Relaxed structures from a DFT study of SiH2(NMe2)2 adsorbed on hydroxylated monoclinic ZrO2(-111), with 4.5 bridging OH per nm²

They can include metastable forms and reference structures, such as a clean host or a free molecule. Learned potentials proposed many of the starting structures, and made any amorphous part.

A slab (C4H26N2O78SiZr36), relaxed in r2SCAN+rVV10 with the first 45 atoms held:
147
Lattice="11.9703 0 0 -4.9808 11.1149 0 0 0 31" pbc="T T F"
H 0.136 2.003 5.001
H 6.455 5.707 5.001
H 0.808 9.414 5
H 7.439 2.711 5.131
H 1.79 6.416 5.131
H -3.862 10.115 5.135
O -0.314 2.757 5.399
O 6.005 6.461 5.4
O 0.357 10.167 5.4
O 7.946 3.331 5.665
O 2.297 7.037 5.664
O -3.355 10.739 5.665
O 10.665 0.424 6.316
O 5.014 4.129 6.315
O -0.636 7.834 6.316
O 4.149 0.677 6.63
O 8.146 0.699 6.563
Zr 9.684 2.355 6.648
O -1.501 4.382 6.631
O 2.496 4.404 6.561
Zr 4.033 6.059 6.648
O -3.155 8.109 6.562
O 4.819 8.087 6.63
Zr -1.617 9.764 6.647
Zr 3.741 2.632 7.046
Zr -1.91 6.337 7.046
Zr 4.411 10.042 7.046
Zr 6.226 0.108 7.101
Zr 0.575 3.813 7.1
Zr 6.894 7.518 7.101
O 1.75 2.014 7.175
O 8.07 5.719 7.178
O 2.42 9.424 7.178
Zr 0.501 0.4 7.405
Zr 6.821 4.106 7.405
Zr 1.17 7.811 7.405
O 5.89 2.14 7.743
O 0.24 5.845 7.743
O 6.559 9.55 7.743
O -0.659 2.231 8.026
O 5.661 5.936 8.027
O 0.011 9.641 8.027
O 8.57 3.07 8.241
O 2.919 6.775 8.241
O -2.731 10.48 8.24
O 3.802 3.022 8.975
O -1.86 6.713 8.992
O 4.474 10.427 8.993
O 6.691 0.19 9.315
O 1.023 3.905 9.307
O 7.355 7.603 9.331
O 0.24 0.313 9.546
O 6.568 4.023 9.548
O 0.91 7.729 9.543
Zr 5.566 2.024 9.833
Zr -0.096 5.742 9.843
Zr 6.217 9.451 9.881
O 4.244 0.464 10.004
O -1.407 4.171 10.038
O 4.912 7.875 10.011
Zr -0.278 2.337 10.156
Zr 6.042 6.046 10.172
Zr 0.39 9.754 10.163
Zr 8.619 3.555 10.285
Zr 2.968 7.266 10.254
Zr -2.68 10.957 10.25
O 9.747 1.737 10.442
O 4.094 5.437 10.419
O -1.561 9.13 10.411
Zr 8.458 0.148 10.595
Zr 2.773 3.874 10.556
Zr -2.882 7.567 10.595
O 1.787 1.877 10.847
O 8.098 5.57 10.91
O 2.451 9.287 10.886
O 7.297 1.989 11.097
O 1.644 5.706 11.098
O -3.997 9.403 11.128
O 4.529 2.888 11.409
O -1.115 6.589 11.452
O 5.229 10.303 11.484
O -0.214 2.816 12.189
O 6.103 6.562 12.195
O 0.441 10.244 12.18
O 3.332 7.346 12.385
O -2.324 11.063 12.386
O 8.97 3.66 12.485
O 8.154 0.065 12.69
O 2.455 3.768 12.651
O -3.215 7.452 12.706
Zr 1.549 1.766 12.983
Zr 2.176 9.196 13.012
Zr 7.839 5.48 13.057
O 0.245 0.19 13.305
Zr 7.655 2.045 13.302
Zr 4.551 3.268 13.343
O 6.541 3.894 13.268
Zr 2.143 5.807 13.311
O 0.934 7.606 13.275
Zr -3.561 9.495 13.336
Zr -1.068 6.992 13.386
Zr 5.253 10.679 13.527
O 5.74 1.486 13.754
Zr -1.208 3.664 13.774
O 0.2 5.24 13.832
O 4.173 5.225 13.816
Zr 4.972 7.259 13.771
O -1.47 8.934 13.781
Zr -0.701 10.955 13.778
O 6.48 8.912 13.854
O 9.789 1.679 13.993
O 3.298 1.769 14.116
O 3.97 9.141 14.071
O -2.319 5.462 14.154
O 0.573 2.648 14.642
O 1.065 10.032 14.745
O 6.675 6.285 14.77
H 8.112 2.951 15.006
O 2.995 6.851 15.036
O -2.629 10.548 15.024
H 7.887 0.883 15.066
H 1.604 10.732 15.146
H 1.908 0.193 15.416
H 0.996 3.069 15.393
H 6.442 5.553 15.352
H 2.54 7.609 15.419
Si 9.101 1.737 15.677
H -0.015 1.015 15.949
O 10.27 3.07 15.923
N 10.038 0.149 15.964
H 6.359 1.907 16.376
H 3.299 10.19 16.447
H 6.934 10.415 16.434
C 11.401 0.264 16.508
H 9.836 3.727 16.48
H 4.803 9.306 16.701
C 4.33 10.29 16.786
N 8.272 2.013 17.216
C 6.85 1.829 17.351
H 11.388 0.552 17.567
H 6.582 0.848 17.783
H 4.327 10.576 17.843
H 6.413 2.596 18.006
H 10.019 2.208 18.36
C 8.944 2.074 18.493
H 8.796 1.166 19.1
H 8.574 2.916 19.097

A slab (C4H26N2O78SiZr36), relaxed in r2SCAN+rVV10 with the first 45 atoms held:
147
Lattice="11.9703 0 0 -4.9808 11.1149 0 0 0 31" pbc="T T F"
H 0.136 2.003 5.001
H 6.455 5.707 5.001
H 0.808 9.414 5
H 7.439 2.711 5.131
H 1.79 6.416 5.131
H -3.862 10.115 5.135
O -0.314 2.757 5.399
O 6.005 6.461 5.4
O 0.357 10.167 5.4
O 7.946 3.331 5.665
O 2.297 7.037 5.664
O -3.355 10.739 5.665
O 10.665 0.424 6.316
O 5.014 4.129 6.315
O -0.636 7.834 6.316
O 4.149 0.677 6.63
O 8.146 0.699 6.563
Zr 9.684 2.355 6.648
O -1.501 4.382 6.631
O 2.496 4.404 6.561
Zr 4.033 6.059 6.648
O -3.155 8.109 6.562
O 4.819 8.087 6.63
Zr -1.617 9.764 6.647
Zr 3.741 2.632 7.046
Zr -1.91 6.337 7.046
Zr 4.411 10.042 7.046
Zr 6.226 0.108 7.101
Zr 0.575 3.813 7.1
Zr 6.894 7.518 7.101
O 1.75 2.014 7.175
O 8.07 5.719 7.178
O 2.42 9.424 7.178
Zr 0.501 0.4 7.405
Zr 6.821 4.106 7.405
Zr 1.17 7.811 7.405
O 5.89 2.14 7.743
O 0.24 5.845 7.743
O 6.559 9.55 7.743
O -0.659 2.231 8.026
O 5.661 5.936 8.027
O 0.011 9.641 8.027
O 8.57 3.07 8.241
O 2.919 6.775 8.241
O -2.731 10.48 8.24
O 3.804 3.023 8.975
O -1.859 6.714 8.992
O 4.476 10.427 8.994
O 6.691 0.19 9.315
O 1.023 3.905 9.307
O 7.355 7.603 9.333
O 0.24 0.313 9.546
O 6.568 4.022 9.548
O 0.909 7.729 9.543
Zr 5.566 2.025 9.835
Zr -0.095 5.741 9.841
Zr 6.217 9.452 9.881
O 4.245 0.464 10
O -1.408 4.171 10.034
O 4.913 7.874 10.011
Zr -0.278 2.337 10.158
Zr 6.041 6.045 10.174
Zr 0.391 9.755 10.163
Zr -2.679 10.96 10.249
Zr 8.62 3.555 10.285
Zr 2.969 7.267 10.254
O 9.749 1.736 10.443
O 4.093 5.436 10.418
O -1.561 9.131 10.414
Zr 8.459 0.147 10.596
Zr 2.774 3.874 10.556
Zr -2.883 7.567 10.594
O 1.787 1.879 10.845
O 8.099 5.57 10.91
O 2.451 9.289 10.884
O 7.3 1.986 11.094
O 1.643 5.707 11.096
O -3.996 9.406 11.128
O 4.523 2.881 11.412
O -1.118 6.587 11.45
O 5.232 10.296 11.489
O -0.211 2.823 12.188
O 6.095 6.556 12.199
O 0.444 10.25 12.18
O 3.328 7.351 12.38
O -2.317 11.071 12.384
O 8.983 3.66 12.485
O 8.156 0.062 12.691
O 2.453 3.771 12.653
O -3.216 7.458 12.707
Zr 1.553 1.774 12.981
Zr 2.181 9.196 13.01
Zr 7.834 5.47 13.056
O 6.54 3.893 13.216
O 0.247 0.196 13.29
Zr 7.656 2.044 13.297
Zr 4.556 3.278 13.346
Zr 2.138 5.812 13.303
O 0.929 7.61 13.267
Zr -3.554 9.505 13.326
Zr -1.071 6.997 13.381
Zr 5.261 10.682 13.532
O 5.744 1.492 13.757
Zr -1.21 3.668 13.773
O 0.192 5.246 13.828
O 4.172 5.239 13.791
Zr 4.969 7.248 13.78
O -1.472 8.938 13.784
Zr -0.695 10.963 13.777
O 6.502 8.926 13.912
O 9.793 1.678 13.992
O 3.302 1.774 14.116
O 3.983 9.133 14.065
O -2.33 5.476 14.165
O 0.573 2.651 14.641
O 1.069 10.033 14.743
O 6.687 6.275 14.766
H 8.111 2.952 14.997
O 2.985 6.85 15.03
O -2.63 10.555 15.023
H 7.888 0.884 15.061
H 1.608 10.733 15.146
H 7.2 6.85 15.342
H 1.908 0.202 15.413
H 0.996 3.071 15.393
H 2.528 7.606 15.417
Si 9.098 1.741 15.673
H -0.018 1.025 15.948
O 10.267 3.076 15.92
N 10.038 0.153 15.964
H 6.36 1.919 16.368
H 6.938 10.426 16.434
C 11.4 0.274 16.508
H 9.824 3.732 16.471
H 3.3 10.196 16.451
H 4.804 9.311 16.703
C 4.331 10.295 16.788
N 8.271 2.009 17.212
C 6.846 1.845 17.345
H 11.387 0.563 17.567
H 6.568 0.873 17.788
H 4.331 10.583 17.845
H 6.418 2.627 17.987
H 10.017 2.212 18.355
C 8.942 2.085 18.488
H 8.788 1.185 19.106
H 8.574 2.937 19.08

A slab (C4H26N2O78SiZr36), relaxed in r2SCAN+rVV10 with the first 45 atoms held:
147
Lattice="11.9703 0 0 -4.9808 11.1149 0 0 0 31" pbc="T T F"
H 0.136 2.003 5.001
H 6.455 5.707 5.001
H 0.808 9.414 5
H 7.439 2.711 5.131
H 1.79 6.416 5.131
H -3.862 10.115 5.135
O -0.314 2.757 5.399
O 6.005 6.461 5.4
O 0.357 10.167 5.4
O 7.946 3.331 5.665
O 2.297 7.037 5.664
O -3.355 10.739 5.665
O 10.665 0.424 6.316
O 5.014 4.129 6.315
O -0.636 7.834 6.316
O 4.149 0.677 6.63
O 8.146 0.699 6.563
Zr 9.684 2.355 6.648
O -1.501 4.382 6.631
O 2.496 4.404 6.561
Zr 4.033 6.059 6.648
O -3.155 8.109 6.562
O 4.819 8.087 6.63
Zr -1.617 9.764 6.647
Zr 3.741 2.632 7.046
Zr -1.91 6.337 7.046
Zr 4.411 10.042 7.046
Zr 6.226 0.108 7.101
Zr 0.575 3.813 7.1
Zr 6.894 7.518 7.101
O 1.75 2.014 7.175
O 8.07 5.719 7.178
O 2.42 9.424 7.178
Zr 0.501 0.4 7.405
Zr 6.821 4.106 7.405
Zr 1.17 7.811 7.405
O 5.89 2.14 7.743
O 0.24 5.845 7.743
O 6.559 9.55 7.743
O -0.659 2.231 8.026
O 5.661 5.936 8.027
O 0.011 9.641 8.027
O 8.57 3.07 8.241
O 2.919 6.775 8.241
O -2.731 10.48 8.24
O 3.809 3.029 8.979
O -1.847 6.722 8.993
O 4.462 10.408 8.985
O 6.682 0.183 9.311
O 1.027 3.911 9.316
O 7.358 7.606 9.327
O 0.233 0.311 9.544
O 0.921 7.73 9.54
O 6.563 4.024 9.553
Zr 5.561 2.03 9.846
Zr 6.24 9.441 9.845
Zr -0.109 5.755 9.861
O 4.244 0.47 10.001
O -1.406 4.169 10.025
O 4.921 7.869 10.032
Zr -0.29 2.345 10.177
Zr 6.059 6.048 10.197
Zr 0.384 9.746 10.167
Zr -2.685 10.974 10.249
Zr 8.618 3.55 10.262
Zr 2.987 7.269 10.258
O 9.737 1.714 10.414
O -1.558 9.149 10.411
Zr 2.775 3.857 10.542
O 4.095 5.441 10.457
Zr 8.418 0.151 10.571
Zr -2.85 7.568 10.604
O 1.77 1.888 10.851
O 8.146 5.575 10.866
O 2.441 9.266 10.905
O 7.283 1.98 11.094
O 1.661 5.714 11.102
O -3.989 9.406 11.103
O 4.526 2.881 11.44
O 5.179 10.274 11.427
O -1.053 6.632 11.477
O -0.244 2.825 12.212
O 6.15 6.504 12.205
O 0.428 10.243 12.192
O 8.957 3.594 12.395
O -2.304 11.097 12.377
O 3.342 7.374 12.5
O 2.45 3.764 12.642
O 8.076 0.059 12.669
O -3.178 7.488 12.7
Zr 1.51 1.775 13.004
Zr 7.872 5.458 13.004
Zr 2.174 9.201 13.042
O 0.236 0.175 13.129
O 6.54 3.884 13.211
Zr 2.177 5.769 13.214
Zr 7.704 2.081 13.305
Zr -3.551 9.528 13.305
Zr 4.561 3.319 13.377
O 0.958 7.548 13.36
Zr 5.237 10.682 13.359
Zr -1.086 7.059 13.479
O 5.782 1.532 13.847
O -1.48 8.999 13.819
O 6.497 8.961 13.819
Zr -0.696 11.017 13.767
O 9.777 1.491 13.87
Zr -1.402 3.439 13.85
O 0.243 5.047 13.901
O 4.049 5.292 13.942
Zr 5.101 7.343 13.891
O -2.271 5.423 13.98
O 3.305 1.813 14.106
O 3.949 9.215 14.136
O 0.398 2.381 14.724
O 6.878 6.268 14.675
O 1.055 10.08 14.732
O 8.528 3.147 15.022
O -2.72 10.627 15.003
H 1.752 6.003 15.307
H 1.575 10.682 15.272
H 1.788 0.256 15.393
H 0.876 2.87 15.421
H 8.055 3.893 15.405
Si 0.377 5.248 15.594
H 6.852 6.329 15.633
H -0.889 4.318 15.775
N -0.541 6.759 15.922
O 4.753 7.223 15.882
H 1.184 7.977 16.046
H 4.322 8.007 16.234
H -2.404 5.816 16.268
H 3.138 5.127 16.445
H -0.315 8.757 16.542
H -2.377 7.567 16.565
C 0.246 7.822 16.57
C -1.811 6.634 16.664
N 1.225 4.277 16.773
H 3.144 3.485 17.125
C 2.628 4.455 17.134
H -0.495 3.274 17.469
H 0.454 7.563 17.616
C 0.546 3.431 17.749
H -1.625 6.466 17.732
H 1.034 2.451 17.816
H 2.722 4.868 18.146
H 0.576 3.882 18.748

A slab (C4H26N2O78SiZr36), relaxed in r2SCAN+rVV10 with the first 45 atoms held:
147
Lattice="11.9703 0 0 -4.9808 11.1149 0 0 0 31" pbc="T T F"
H 0.136 2.003 5.001
H 6.455 5.707 5.001
H 0.808 9.414 5
H 7.439 2.711 5.131
H 1.79 6.416 5.131
H -3.862 10.115 5.135
O -0.314 2.757 5.399
O 6.005 6.461 5.4
O 0.357 10.167 5.4
O 7.946 3.331 5.665
O 2.297 7.037 5.664
O -3.355 10.739 5.665
O 10.665 0.424 6.316
O 5.014 4.129 6.315
O -0.636 7.834 6.316
O 4.149 0.677 6.63
O 8.146 0.699 6.563
Zr 9.684 2.355 6.648
O -1.501 4.382 6.631
O 2.496 4.404 6.561
Zr 4.033 6.059 6.648
O -3.155 8.109 6.562
O 4.819 8.087 6.63
Zr -1.617 9.764 6.647
Zr 3.741 2.632 7.046
Zr -1.91 6.337 7.046
Zr 4.411 10.042 7.046
Zr 6.226 0.108 7.101
Zr 0.575 3.813 7.1
Zr 6.894 7.518 7.101
O 1.75 2.014 7.175
O 8.07 5.719 7.178
O 2.42 9.424 7.178
Zr 0.501 0.4 7.405
Zr 6.821 4.106 7.405
Zr 1.17 7.811 7.405
O 5.89 2.14 7.743
O 0.24 5.845 7.743
O 6.559 9.55 7.743
O -0.659 2.231 8.026
O 5.661 5.936 8.027
O 0.011 9.641 8.027
O 8.57 3.07 8.241
O 2.919 6.775 8.241
O -2.731 10.48 8.24
O 3.793 3.011 8.992
O -1.846 6.716 8.989
O 4.469 10.434 8.976
O 6.674 0.203 9.306
O 1.039 3.889 9.329
O 7.353 7.599 9.308
O 0.253 0.32 9.547
O 6.562 4.025 9.544
O 0.904 7.716 9.544
Zr 5.556 2.037 9.845
Zr 6.224 9.441 9.833
Zr -0.084 5.729 9.853
O 4.242 0.466 10.026
O -1.4 4.169 10.014
O 4.914 7.873 10.014
Zr 0.403 9.739 10.146
Zr -0.279 2.33 10.185
Zr 6.032 6.045 10.167
Zr 8.622 3.56 10.256
Zr 2.963 7.275 10.274
Zr -2.67 10.959 10.283
O 9.743 1.733 10.421
O 4.086 5.43 10.422
O -1.555 9.132 10.436
Zr 8.414 0.159 10.568
Zr 2.774 3.862 10.597
Zr -2.87 7.563 10.565
O 1.798 1.847 10.926
O 8.101 5.59 10.889
O 2.447 9.295 10.857
O 7.3 2.006 11.101
O 1.646 5.698 11.123
O -4.009 9.398 11.083
O 4.541 2.895 11.448
O 5.195 10.304 11.408
O -1.103 6.588 11.456
O 0.428 10.235 12.149
O -0.215 2.841 12.201
O 6.095 6.526 12.193
O 8.995 3.669 12.391
O 3.323 7.351 12.403
O -2.309 10.999 12.523
O 8.103 0.075 12.664
O 2.442 3.755 12.706
O -3.145 7.502 12.681
Zr 7.827 5.495 13.025
Zr 1.545 1.756 13.065
Zr 2.154 9.245 13.09
O 0.233 0.185 13.223
Zr 7.805 2.112 13.317
O 6.592 3.91 13.28
Zr 2.11 5.804 13.327
O 0.899 7.579 13.298
Zr -3.626 9.475 13.276
Zr 5.228 10.68 13.344
Zr 4.579 3.289 13.386
Zr -1.062 6.955 13.406
O 6.439 8.889 13.716
O 9.839 1.533 13.787
O 5.854 1.555 13.797
Zr -1.337 3.547 13.781
O 4.172 5.234 13.818
Zr 4.952 7.269 13.775
Zr -0.431 11.044 13.808
O 0.165 5.205 13.861
O -2.331 5.473 14.108
O 3.999 9.183 14.118
O 3.333 1.768 14.156
O -1.589 8.914 14.254
O 1.135 10.026 14.607
O 0.383 2.558 14.771
O 6.73 6.325 14.754
O 8.673 3.158 15.031
O 3.004 6.877 15.046
H 7.265 6.904 15.309
O -3.377 10.095 15.309
H 0.907 3.111 15.359
H 8.223 3.913 15.427
H 2.612 7.682 15.404
H 0.436 8.786 15.648
H -1.092 10.65 15.763
H -3.963 10.517 15.941
Si -1.918 9.32 16.049
H -0.658 6.565 16.051
H -2.55 7.959 16.257
N -0.098 8.561 16.509
H 0.935 6.73 16.819
C -0.086 7.121 16.796
H 3.05 0.82 17.245
H 0.603 10.366 17.303
C 0.596 9.312 17.57
H 1.628 8.964 17.663
N -2.313 9.924 17.683
H -0.568 6.946 17.758
C 2.857 0.175 18.105
H -2.802 8.035 18.429
H 0.077 9.176 18.516
H 1.966 0.561 18.624
H 3.702 0.293 18.806
C -2.627 9.052 18.785
H -3.535 9.381 19.313
H -1.827 9.014 19.547

The free adsorbate (C4H14N2Si), relaxed in r2SCAN+rVV10:
21
C4H14N2Si
Si -0.071 0.521 -0.975
H 0.777 1.673 -1.4
H -1.026 0.199 -2.074
C -2.506 1.089 0.259
N -1.096 0.786 0.371
C -0.553 1.059 1.685
H -2.869 0.84 -0.738
H -3.086 0.51 0.988
H -2.717 2.152 0.442
H -1.077 0.474 2.451
H 0.503 0.786 1.719
H -0.646 2.119 1.957
C 2.461 -0.653 -0.993
N 1.075 -0.688 -0.583
C 0.661 -1.975 -0.063
H 2.673 -1.371 -1.797
H 2.726 0.342 -1.351
H 3.121 -0.9 -0.151
H -0.381 -1.934 0.256
H 1.268 -2.257 0.807
H 0.763 -2.773 -0.811
